Relaxed crystal structures

Li2YBS4 (I-42m), relaxed in r2SCAN:
{"group": "I-42m", "cell": {"a": 6.23, "c": 6.906}, "sites": [["Li", "4d", 0, 0.5, 0.25], ["Y", "2a", 0, 0, 0], ["B", "2b", 0, 0, 0.5], ["S", "8i", 0.1814, 0.1814, 0.3422]]}

Li2AlRhS4 (P2/c), relaxed in r2SCAN:
{"group": "P2/c", "cell": {"a": 6.28, "b": 7.004, "c": 6.084, "beta": 108.78}, "sites": [["Li", "2f", 0.5, 0.3735, 0.25], ["Li", "2f", 0.5, 0.878, 0.25], ["Rh", "2e", 0, 0.1256, 0.25], ["Al", "2e", 0, 0.623, 0.25], ["S", "4g", 0.2131, 0.1232, 0.988], ["S", "4g", 0.2235, 0.6263, 0.9889]]}

Li2CoAlS4 (P2/c), relaxed in r2SCAN:
{"group": "P2/c", "cell": {"a": 6.26, "b": 6.847, "c": 5.935, "beta": 108.39}, "sites": [["Li", "2f", 0.5, 0.3753, 0.25], ["Li", "2f", 0.5, 0.8795, 0.25], ["Co", "2e", 0, 0.1217, 0.25], ["Al", "2e", 0, 0.6249, 0.25], ["S", "4g", 0.2071, 0.1168, 0.9922], ["S", "4g", 0.2215, 0.6339, 0.9822]]}

Li2AlRhS4 (C2/c), relaxed in r2SCAN:
{"group": "C2/c", "cell": {"a": 11.881, "b": 6.997, "c": 6.079, "beta": 90.24}, "sites": [["Li", "8f", 0.2447, 0.1231, 0.2561], ["Rh", "4e", 0, 0.1261, 0.25], ["Al", "4e", 0, 0.6226, 0.25], ["S", "8f", 0.1065, 0.1246, 0.9175], ["S", "8f", 0.1119, 0.6247, 0.9156]]}

Li2CoRhS4 (C2/c), relaxed in r2SCAN:
{"group": "C2/c", "cell": {"a": 11.451, "b": 6.958, "c": 6.012, "beta": 90.06}, "sites": [["Li", "8f", 0.249, 0.1243, 0.2495], ["Rh", "4e", 0, 0.1283, 0.25], ["Co", "4e", 0, 0.6225, 0.25], ["S", "8f", 0.1057, 0.1327, 0.9103], ["S", "8f", 0.1038, 0.6166, 0.9226]]}

Li2AlRhS4 (P21/m), relaxed in r2SCAN:
{"group": "P2_1/m", "cell": {"a": 5.916, "b": 7.367, "c": 6.307, "beta": 82.49}, "sites": [["Li", "2a", 0, 0, 0], ["Li", "2e", 0.4125, 0.75, 0.7586], ["Rh", "2e", 0.9709, 0.25, 0.4915], ["Al", "2e", 0.3749, 0.25, 0.8074], ["S", "4f", 0.2263, 0.0342, 0.6016], ["S", "2e", 0.2178, 0.25, 0.142], ["S", "2e", 0.2556, 0.75, 0.1683]]}

Li2AlRhS4 (P-3m1), relaxed in r2SCAN:
{"group": "P-3m1", "cell": {"a": 3.521, "c": 11.824}, "sites": [["Li", "2c", 0, 0, 0.2446], ["Rh", "1a", 0, 0, 0], ["Al", "1b", 0, 0, 0.5], ["S", "2d", "1/3", "2/3", 0.1053], ["S", "2d", "1/3", "2/3", 0.6134]]}
